Relaxed structures from a DFT study of these cases:
- the etch step (*Ge)2GeCl2 + Cl2(g) → (*Ge)GeCl3 + *GeCl (Cl2 breaking the Ge-Ge back bond; once the site has reacted with 1 Cl2) on Ge(100)-(2×1), with one Cl on each dimer atom
- the etch step Cl2(g) → Cl (on its neighbour Ge) + Cl (on the site's own Ge), with the surface's Ge-Ge (the named bond) parted (the first reaction of Cl2 near the Ge-Ge back bond of (*Ge)2GeCl2; once the site has reacted with 1 Cl2) on Ge(100)-(2×1), with one Cl on each dimer atom

They can include metastable forms and reference structures, such as a clean host or a free molecule. Learned potentials proposed many of the starting structures, and made any amorphous part.

A slab (Cl12Ge56H16), relaxed in r2SCAN+rVV10 with the first 32 atoms held:
84
Lattice="11.3135 0 0 0 11.3135 0 0 0 27.5" pbc="T T F"
H 3.676 0.848 6.005
H 9.331 0.846 6
H 4.809 1.98 6.005
H 10.467 1.982 6
H 0.846 3.674 6
H 6.505 3.676 6.005
H 1.982 4.811 6
H 7.637 4.809 6.005
H 3.674 6.503 6
H 9.333 6.505 6.005
H 4.811 7.639 6
H 10.465 7.637 6.005
H 0.848 9.333 6.005
H 6.503 9.331 6
H 1.98 10.465 6.005
H 7.639 10.467 6
Ge 2.828 0 6.937
Ge 8.485 0 6.937
Ge 0 2.828 6.937
Ge 5.657 2.828 6.937
Ge 2.828 5.657 6.937
Ge 8.485 5.657 6.937
Ge 0 8.485 6.937
Ge 5.657 8.485 6.937
Ge 1.414 1.414 8.351
Ge 7.071 1.414 8.351
Ge 4.243 4.243 8.351
Ge 9.899 4.243 8.351
Ge 1.414 7.071 8.351
Ge 7.071 7.071 8.351
Ge 4.243 9.899 8.351
Ge 9.899 9.899 8.351
Ge 2.813 2.843 9.737
Ge 5.695 11.263 9.729
Ge 11.294 0.019 9.757
Ge 8.499 2.824 9.757
Ge 5.639 5.7 9.763
Ge 11.298 5.661 9.783
Ge 2.858 8.472 9.754
Ge 8.476 8.467 9.782
Ge 4.218 1.341 11.02
Ge 7.067 4.267 11.102
Ge 1.412 9.884 11.084
Ge 9.878 1.413 11.224
Ge 1.459 4.287 11.2
Ge 9.827 7.018 11.226
Ge 7.091 9.896 11.232
Ge 4.301 7.145 11.26
Ge 5.636 2.771 12.318
Ge 11.303 8.499 12.473
Ge 2.849 11.273 12.465
Ge 0.02 2.862 12.581
Ge 8.382 5.57 12.7
Ge 2.848 5.758 12.658
Ge 8.465 11.31 12.698
Ge 5.689 8.573 12.781
Ge 4.182 4.032 13.777
Ge 1.419 1.351 13.868
Ge 6.914 1.482 13.93
Ge 1.364 7.179 14.008
Ge 10.01 9.901 14.021
Ge 9.928 4.194 14.07
Ge 4.174 10.005 14.137
Ge 7.176 7.176 14.218
Ge 3.186 2.333 15.16
Cl 5.917 4.307 15.191
Ge 0.571 10.878 15.238
Ge 5.037 0.688 15.288
Ge 10.875 6.128 15.272
Ge 9.208 8.016 15.318
Ge 2.241 9.063 15.318
Ge 8.502 2.643 15.375
Cl 3.748 6.324 16.102
Cl 9.022 0.722 16.287
Ge 5.833 6.933 16.303
Cl 5.749 9.051 16.77
Cl 2.736 3.116 17.099
Cl 8.237 3.75 17.197
Cl 0.626 0.288 17.27
Cl 0.147 5.679 17.285
Cl 5.547 0.787 17.379
Cl 9.095 8.556 17.399
Cl 2.357 8.809 17.452
Cl 6.38 6.143 18.205
